Relaxed structures from a DFT study of atomic Br adsorbed on fluorinated monoclinic HfO2(-111), with 18.3 F per nm²

They can include metastable forms and reference structures, such as a clean host or a free molecule. Learned potentials proposed many of the starting structures, and made any amorphous part.

A slab (BrF48Hf36O48, net moment 1 μB), relaxed in r2SCAN+rVV10 with the first 48 atoms held:
133
Lattice="11.8704 0 0 -4.9449 11.0328 0 0 0 28" pbc="T T F"
F 9.338 1.95 5.002
F 3.736 5.632 5
F -1.868 9.308 5
F 6.496 1.331 5.55
F 0.893 5.012 5.549
F 7.156 8.689 5.55
F 2.478 2.905 5.79
F 8.741 6.584 5.793
F 3.136 10.257 5.793
F -0.059 2.375 5.91
F 6.208 6.051 5.912
F 0.603 9.726 5.913
F 7.902 3.656 6.112
F 2.297 7.333 6.113
F -3.308 11.009 6.113
F 10.588 0.273 6.436
F 4.982 3.952 6.436
F -0.624 7.63 6.437
O 4.238 0.622 6.831
Hf 9.644 2.478 6.787
O -1.368 4.301 6.831
Hf 4.039 6.155 6.787
O 4.898 7.978 6.832
Hf -1.566 9.832 6.787
Hf 6.326 0.195 7.047
Hf 0.721 3.875 7.045
Hf 6.986 7.552 7.046
Hf 3.796 2.488 7.232
Hf -1.809 6.166 7.234
Hf 4.457 9.844 7.234
F 8.348 0.873 7.5
F 2.743 4.551 7.499
F -2.862 8.229 7.502
Hf 0.484 0.349 7.714
Hf 6.749 4.027 7.713
Hf 1.143 7.705 7.713
F 1.806 2.053 7.871
O 5.873 2.157 7.941
F 8.072 5.729 7.873
O 0.267 5.835 7.941
F 2.467 9.407 7.875
O 6.533 9.512 7.942
O -0.677 2.062 8.205
O 5.588 5.74 8.205
O -0.017 9.419 8.206
O 8.494 3.226 8.455
O 2.889 6.904 8.455
O -2.716 10.583 8.455
O 3.812 2.913 9.182
O -1.791 6.587 9.17
O 4.472 10.274 9.168
O 6.597 0.21 9.482
O 1.008 3.884 9.498
O 7.259 7.553 9.471
O 0.212 0.254 9.815
O 6.474 3.929 9.818
O 0.874 7.601 9.816
Hf 5.498 1.978 10.109
Hf -0.103 5.649 10.093
Hf 6.163 9.326 10.085
O 4.209 0.42 10.281
Hf -0.287 2.315 10.298
O -1.394 4.098 10.262
Hf 5.974 5.989 10.295
O 4.866 7.776 10.257
Hf 0.367 9.669 10.293
O 9.637 1.687 10.538
Hf 8.531 3.471 10.514
O 4.026 5.363 10.538
Hf 2.929 7.152 10.504
O -1.579 9.035 10.524
Hf -2.683 10.817 10.51
Hf 8.347 0.135 10.71
Hf 2.755 3.798 10.744
Hf -2.866 7.484 10.711
O 1.771 1.843 10.992
O 8.029 5.529 10.982
O 2.419 9.211 10.976
O 7.251 1.909 11.334
O -3.974 9.251 11.32
O 1.647 5.577 11.359
O -1.172 6.541 11.636
O 5.089 10.21 11.631
O 4.428 2.856 11.687
O -0.248 2.577 12.346
O 6.02 6.272 12.34
O 0.391 9.905 12.346
O 8.909 3.731 12.611
O 3.292 7.41 12.599
O -2.332 11.02 12.601
O -3.234 7.309 12.848
O 3.034 10.975 12.844
F 0.154 0.059 12.928
O 2.362 3.607 12.896
F 6.429 3.754 12.935
F 0.826 7.415 12.934
Hf 1.489 1.744 13.075
Hf 7.757 5.451 13.077
Hf 2.147 9.127 13.075
F 5.537 1.196 13.317
F -0.107 4.921 13.328
F 6.158 8.587 13.316
Hf -1.168 6.971 13.583
Hf 5.101 10.637 13.571
Hf 4.469 3.29 13.653
Hf 1.941 5.612 13.666
Hf -3.679 9.276 13.743
Hf 7.553 1.904 13.753
O 4.011 5.183 13.841
O 9.647 1.483 13.923
Hf -1.395 3.316 14.041
Hf 4.861 7.001 14.027
O -1.599 8.84 13.978
Hf -0.745 10.66 14.03
F 3.292 1.726 14.279
F -2.366 5.512 14.379
F 3.911 9.168 14.37
F 0.363 2.143 14.691
F 6.584 5.783 14.681
F 1.007 9.494 14.686
F 8.39 3.359 14.929
F 2.728 7.041 14.897
F -2.905 10.751 14.916
F 5.93 2.807 14.989
F 0.13 6.611 15.031
F 6.426 10.237 15.014
F 7.46 0.72 15.234
F 1.701 4.537 15.244
F 8.013 8.118 15.232
F 4.526 0.159 15.816
F -1.056 3.849 15.82
F 5.168 7.48 15.825
Br 3.669 3.678 16.632

A slab (BrF48Hf36O48, net moment 1 μB), relaxed in r2SCAN+rVV10 with the first 48 atoms held:
133
Lattice="11.8704 0 0 -4.9449 11.0328 0 0 0 28" pbc="T T F"
F 9.338 1.95 5.002
F 3.736 5.632 5
F -1.868 9.308 5
F 6.496 1.331 5.55
F 0.893 5.012 5.549
F 7.156 8.689 5.55
F 2.478 2.905 5.79
F 8.741 6.584 5.793
F 3.136 10.257 5.793
F -0.059 2.375 5.91
F 6.208 6.051 5.912
F 0.603 9.726 5.913
F 7.902 3.656 6.112
F 2.297 7.333 6.113
F -3.308 11.009 6.113
F 10.588 0.273 6.436
F 4.982 3.952 6.436
F -0.624 7.63 6.437
O 4.238 0.622 6.831
Hf 9.644 2.478 6.787
O -1.368 4.301 6.831
Hf 4.039 6.155 6.787
O 4.898 7.978 6.832
Hf -1.566 9.832 6.787
Hf 6.326 0.195 7.047
Hf 0.721 3.875 7.045
Hf 6.986 7.552 7.046
Hf 3.796 2.488 7.232
Hf -1.809 6.166 7.234
Hf 4.457 9.844 7.234
F 8.348 0.873 7.5
F 2.743 4.551 7.499
F -2.862 8.229 7.502
Hf 0.484 0.349 7.714
Hf 6.749 4.027 7.713
Hf 1.143 7.705 7.713
F 1.806 2.053 7.871
O 5.873 2.157 7.941
F 8.072 5.729 7.873
O 0.267 5.835 7.941
F 2.467 9.407 7.875
O 6.533 9.512 7.942
O -0.677 2.062 8.205
O 5.588 5.74 8.205
O -0.017 9.419 8.206
O 8.494 3.226 8.455
O 2.889 6.904 8.455
O -2.716 10.583 8.455
O 3.811 2.91 9.174
O -1.792 6.595 9.167
O 4.473 10.266 9.182
O 6.612 0.211 9.503
O 0.998 3.88 9.483
O 7.259 7.559 9.481
O 0.208 0.251 9.819
O 6.481 3.924 9.818
O 0.871 7.609 9.817
Hf 5.487 1.982 10.109
Hf -0.096 5.649 10.087
Hf 6.164 9.329 10.107
O 4.206 0.421 10.259
Hf -0.288 2.314 10.296
O -1.401 4.1 10.256
Hf 5.97 5.988 10.289
O 4.872 7.774 10.28
Hf 0.375 9.677 10.305
O 9.627 1.683 10.538
Hf 8.538 3.476 10.494
O 4.022 5.362 10.514
Hf 2.921 7.143 10.511
O -1.568 9.04 10.549
Hf -2.679 10.825 10.516
Hf 8.361 0.11 10.732
Hf 2.755 3.804 10.731
Hf -2.861 7.486 10.708
O 1.765 1.849 10.979
O 8.025 5.529 10.982
O 2.425 9.203 10.995
O 1.633 5.578 11.337
O -3.958 9.258 11.33
O 7.247 1.903 11.367
O -1.182 6.527 11.63
O 4.453 2.874 11.661
O 5.093 10.202 11.68
O -0.25 2.603 12.335
O 5.983 6.185 12.345
O 0.433 9.992 12.353
O 2.632 0.045 12.612
O 8.866 3.703 12.603
O 3.276 7.362 12.588
O -3.238 7.29 12.845
F 0.164 0.069 12.933
O 2.356 3.628 12.861
F 0.791 7.441 12.911
O 3.043 10.956 12.899
Hf 1.48 1.77 13.067
F 6.421 3.7 13.138
Hf 7.736 5.442 13.076
Hf 2.145 9.099 13.09
F -0.124 4.912 13.312
F 6.207 8.536 13.309
F 5.51 1.322 13.45
Hf 7.63 1.925 13.584
Hf -1.182 6.965 13.567
Hf 5.145 10.631 13.645
Hf 4.386 3.31 13.665
Hf 1.906 5.619 13.73
Hf -3.644 9.258 13.748
O 9.665 1.498 13.811
O -1.549 8.851 13.895
O 3.961 5.208 13.958
Hf 4.852 6.994 14.029
Hf -1.397 3.334 14.052
Hf -0.734 10.696 14.056
F 3.963 9.078 14.276
F 3.19 1.798 14.38
F -2.361 5.475 14.361
F 0.314 2.114 14.681
F 6.621 5.877 14.689
F 1.027 9.53 14.699
F 8.37 3.329 14.905
F 2.632 7.141 14.876
F -2.824 10.695 14.939
F 0.139 6.567 15.006
F 6.59 10.142 14.989
F 7.276 0.981 15.23
F 1.737 4.464 15.224
F 8.156 8.075 15.234
F 5.354 3.118 15.307
F -1.075 3.818 15.843
F 5.118 7.485 15.835
F 4.514 0.139 15.854
Br 9.226 0.035 16.582

A slab (BrF48Hf36O48, net moment 1 μB), relaxed in r2SCAN+rVV10 with the first 48 atoms held:
133
Lattice="11.8704 0 0 -4.9449 11.0328 0 0 0 28" pbc="T T F"
F 9.338 1.95 5.002
F 3.736 5.632 5
F -1.868 9.308 5
F 6.496 1.331 5.55
F 0.893 5.012 5.549
F 7.156 8.689 5.55
F 2.478 2.905 5.79
F 8.741 6.584 5.793
F 3.136 10.257 5.793
F -0.059 2.375 5.91
F 6.208 6.051 5.912
F 0.603 9.726 5.913
F 7.902 3.656 6.112
F 2.297 7.333 6.113
F -3.308 11.009 6.113
F 10.588 0.273 6.436
F 4.982 3.952 6.436
F -0.624 7.63 6.437
O 4.238 0.622 6.831
Hf 9.644 2.478 6.787
O -1.368 4.301 6.831
Hf 4.039 6.155 6.787
O 4.898 7.978 6.832
Hf -1.566 9.832 6.787
Hf 6.326 0.195 7.047
Hf 0.721 3.875 7.045
Hf 6.986 7.552 7.046
Hf 3.796 2.488 7.232
Hf -1.809 6.166 7.234
Hf 4.457 9.844 7.234
F 8.348 0.873 7.5
F 2.743 4.551 7.499
F -2.862 8.229 7.502
Hf 0.484 0.349 7.714
Hf 6.749 4.027 7.713
Hf 1.143 7.705 7.713
F 1.806 2.053 7.871
O 5.873 2.157 7.941
F 8.072 5.729 7.873
O 0.267 5.835 7.941
F 2.467 9.407 7.875
O 6.533 9.512 7.942
O -0.677 2.062 8.205
O 5.588 5.74 8.205
O -0.017 9.419 8.206
O 8.494 3.226 8.455
O 2.889 6.904 8.455
O -2.716 10.583 8.455
O 3.813 2.909 9.169
O -1.794 6.596 9.168
O 4.472 10.268 9.184
O 6.613 0.206 9.499
O 0.994 3.876 9.471
O 7.257 7.565 9.483
O 0.209 0.251 9.819
O 6.479 3.923 9.817
O 0.872 7.609 9.815
Hf 5.502 1.972 10.093
Hf -0.102 5.649 10.085
Hf 6.158 9.333 10.11
O 4.211 0.42 10.264
Hf -0.291 2.312 10.295
O -1.399 4.098 10.257
Hf 5.972 5.991 10.292
O 4.869 7.775 10.28
Hf 0.373 9.67 10.3
O 9.632 1.685 10.538
Hf 8.534 3.474 10.504
O 4.026 5.357 10.524
Hf 2.922 7.14 10.509
O -1.573 9.042 10.539
Hf -2.679 10.826 10.514
Hf 8.36 0.12 10.745
Hf 2.74 3.807 10.711
Hf -2.863 7.489 10.71
O 1.764 1.851 10.982
O 8.024 5.533 10.977
O 2.432 9.198 10.992
O 1.631 5.574 11.321
O -3.959 9.263 11.336
O 7.252 1.899 11.359
O 4.434 2.863 11.637
O -1.177 6.532 11.631
O 5.088 10.21 11.689
O -0.245 2.594 12.341
O 5.995 6.225 12.346
O 0.412 9.932 12.348
O 2.643 0.052 12.613
O 8.895 3.73 12.6
O 3.274 7.341 12.601
O 2.37 3.632 12.849
O -3.231 7.296 12.844
F 0.164 0.075 12.936
F 6.431 3.736 12.94
F 0.813 7.413 12.928
O 3.023 10.962 12.898
Hf 1.492 1.773 13.076
Hf 7.751 5.449 13.076
Hf 2.15 9.097 13.077
F 5.498 1.246 13.333
F -0.109 4.909 13.316
F 6.199 8.55 13.319
Hf 4.435 3.295 13.585
Hf -1.165 6.959 13.571
Hf 7.547 1.935 13.665
Hf 1.926 5.598 13.741
Hf 5.13 10.646 13.653
O 9.616 1.507 13.838
Hf -3.656 9.26 13.752
O -1.562 8.837 13.924
Hf -1.405 3.324 14.029
O 4.003 5.163 13.981
Hf 4.86 6.982 14.03
Hf -0.735 10.671 14.043
F 3.954 9.08 14.279
F 3.236 1.834 14.379
F -2.354 5.488 14.37
F 0.319 2.104 14.681
F 6.612 5.819 14.687
F 1.024 9.499 14.692
F 8.332 3.364 14.898
F 2.694 7.076 14.914
F -2.819 10.712 14.931
F 5.723 2.941 15.039
F 0.158 6.559 15.014
F 6.59 10.161 14.99
F 7.304 0.867 15.245
F 1.743 4.442 15.232
F 8.121 8.075 15.234
F 4.549 0.172 15.821
F -1.1 3.796 15.828
F 5.181 7.511 15.818
Br 9.277 0.007 16.628

A slab (BrF48Hf36O48, net moment 1 μB), relaxed in r2SCAN+rVV10 with the first 48 atoms held:
133
Lattice="11.8704 0 0 -4.9449 11.0328 0 0 0 28" pbc="T T F"
F 9.338 1.95 5.002
F 3.736 5.632 5
F -1.868 9.308 5
F 6.496 1.331 5.55
F 0.893 5.012 5.549
F 7.156 8.689 5.55
F 2.478 2.905 5.79
F 8.741 6.584 5.793
F 3.136 10.257 5.793
F -0.059 2.375 5.91
F 6.208 6.051 5.912
F 0.603 9.726 5.913
F 7.902 3.656 6.112
F 2.297 7.333 6.113
F -3.308 11.009 6.113
F 10.588 0.273 6.436
F 4.982 3.952 6.436
F -0.624 7.63 6.437
O 4.238 0.622 6.831
Hf 9.644 2.478 6.787
O -1.368 4.301 6.831
Hf 4.039 6.155 6.787
O 4.898 7.978 6.832
Hf -1.566 9.832 6.787
Hf 6.326 0.195 7.047
Hf 0.721 3.875 7.045
Hf 6.986 7.552 7.046
Hf 3.796 2.488 7.232
Hf -1.809 6.166 7.234
Hf 4.457 9.844 7.234
F 8.348 0.873 7.5
F 2.743 4.551 7.499
F -2.862 8.229 7.502
Hf 0.484 0.349 7.714
Hf 6.749 4.027 7.713
Hf 1.143 7.705 7.713
F 1.806 2.053 7.871
O 5.873 2.157 7.941
F 8.072 5.729 7.873
O 0.267 5.835 7.941
F 2.467 9.407 7.875
O 6.533 9.512 7.942
O -0.677 2.062 8.205
O 5.588 5.74 8.205
O -0.017 9.419 8.206
O 8.494 3.226 8.455
O 2.889 6.904 8.455
O -2.716 10.583 8.455
O 3.811 2.918 9.166
O -1.793 6.59 9.184
O 4.474 10.265 9.171
O 6.599 0.199 9.471
O 0.991 3.888 9.482
O 7.273 7.561 9.499
O 0.214 0.246 9.817
O 6.477 3.931 9.815
O 0.869 7.606 9.818
Hf 5.503 1.971 10.084
Hf -0.107 5.656 10.11
Hf 6.163 9.327 10.094
O 4.206 0.421 10.258
Hf -0.293 2.314 10.292
O -1.397 4.098 10.28
Hf 5.978 5.992 10.299
O 4.871 7.776 10.263
Hf 0.369 9.668 10.296
O 9.631 1.68 10.525
Hf 8.527 3.462 10.51
O 4.032 5.365 10.538
Hf 2.926 7.149 10.513
O -1.579 9.04 10.538
Hf -2.676 10.83 10.505
Hf 8.345 0.129 10.711
Hf 2.742 3.812 10.709
Hf -2.85 7.476 10.745
O 1.758 1.856 10.976
O 8.037 5.521 10.992
O 2.424 9.206 10.982
O 7.236 1.896 11.32
O 1.646 5.586 11.335
O -3.958 9.255 11.359
O 4.429 2.856 11.63
O 5.094 10.218 11.637
O -1.177 6.534 11.688
O -0.269 2.55 12.346
O 6.017 6.253 12.347
O 0.415 9.95 12.341
O 2.631 0.054 12.6
O 8.879 3.665 12.602
O 3.303 7.407 12.612
O 2.375 3.62 12.843
O 3.031 10.987 12.849
F 0.166 0.06 12.935
F 6.419 3.736 12.927
O -3.243 7.285 12.897
F 0.823 7.432 12.934
Hf 1.487 1.773 13.075
Hf 7.755 5.421 13.076
Hf 2.152 9.128 13.077
F 5.497 1.232 13.316
F -0.068 4.874 13.318
F 6.159 8.598 13.329
Hf 4.441 3.282 13.57
Hf 5.098 10.649 13.584
Hf 7.531 1.92 13.743
Hf -1.135 6.968 13.653
Hf -3.664 9.29 13.667
Hf 1.949 5.582 13.752
O -1.594 8.861 13.838
O 4.043 5.16 13.925
O 9.611 1.484 13.979
Hf -1.405 3.305 14.03
Hf 4.87 6.994 14.042
Hf -0.744 10.679 14.028
F -2.313 5.404 14.28
F 3.251 1.813 14.37
F 3.899 9.19 14.379
F 0.347 2.139 14.686
F 6.628 5.821 14.691
F 0.978 9.459 14.681
F 8.305 3.395 14.916
F 2.786 7.036 14.93
F -2.875 10.718 14.899
F 5.766 2.881 15.013
F 0.327 6.485 14.988
F 6.395 10.289 15.032
F 7.351 0.762 15.232
F 1.855 4.397 15.233
F 7.968 8.217 15.245
F 4.509 0.124 15.826
F -1.08 3.836 15.817
F 5.211 7.529 15.82
Br -1.927 7.362 16.629
